Relaxed surfaces of Hg5Ti3Ta18Nb3Cd (Cm)

Miller indices refer to the conventional cell with roughly a = 4.7 Å, b = 10.2 Å, c = 23.4 Å, beta = 90.0°. A slab's termination, or an adsorbate's site, needn't be the most stable one. Unless it was free, the lattice is the bulk crystal's, which may come from another functional.

A (001) slab (2 Cd, 10 Hg, 6 Nb, 36 Ta and 6 Ti atoms, net moment 0.1 μB), relaxed in r2SCAN with the first 36 atoms held:
60
Lattice="4.6887 0 0 0 10.1341 0 0 0 35.7438" pbc="T T F"
Ta 0.253 0 12.23
Ta 2.597 1.693 12.227
Ta 0.253 3.374 12.227
Ta 2.597 5.067 12.23
Ta 0.253 6.76 12.227
Ta 2.597 8.441 12.227
Ta 2.594 0 14.522
Ta 0.251 1.688 14.522
Ta 2.595 3.379 14.522
Ta 0.25 5.067 14.522
Ta 2.595 6.755 14.522
Ta 0.251 8.446 14.522
Ta 0.251 0 16.829
Ta 2.595 1.687 16.833
Ta 0.251 3.38 16.833
Ta 2.595 5.067 16.829
Ta 0.251 6.755 16.833
Ta 2.595 8.447 16.833
Ta 2.605 0 19.142
Ta 0.26 1.692 19.132
Ta 2.604 3.375 19.132
Ta 0.26 5.067 19.142
Ta 2.604 6.759 19.132
Ta 0.26 8.442 19.132
Ta 0.258 0 21.435
Ta 2.602 1.694 21.444
Ta 0.257 3.373 21.444
Ta 2.602 5.067 21.435
Ta 0.257 6.761 21.444
Ta 2.602 8.44 21.444
Ta 2.601 0 23.713
Ta 0.257 5.067 23.713
Ta 0.257 1.689 23.751
Ta 2.601 3.378 23.751
Ta 2.601 6.756 23.751
Ta 0.257 8.445 23.751
Cd 0.255 0 7.417
Cd 2.599 5.067 7.417
Hg 2.599 1.681 7.537
Hg 0.254 3.386 7.537
Hg 0.254 6.748 7.537
Hg 2.599 8.453 7.537
Nb 2.598 0 10
Nb 0.253 1.677 10.009
Nb 2.598 3.39 10.009
Nb 0.254 5.067 10
Nb 2.598 6.744 10.009
Nb 0.253 8.457 10.009
Ti 2.603 1.668 25.85
Ti 2.603 8.467 25.85
Ti 0.259 3.399 25.852
Ti 0.259 6.736 25.852
Ti 0.257 0 26.001
Ti 2.602 5.067 26
Hg 2.611 0 28.201
Hg 0.267 5.067 28.204
Hg 2.61 3.345 28.345
Hg 2.61 6.789 28.345
Hg 0.266 1.72 28.352
Hg 0.266 8.414 28.352
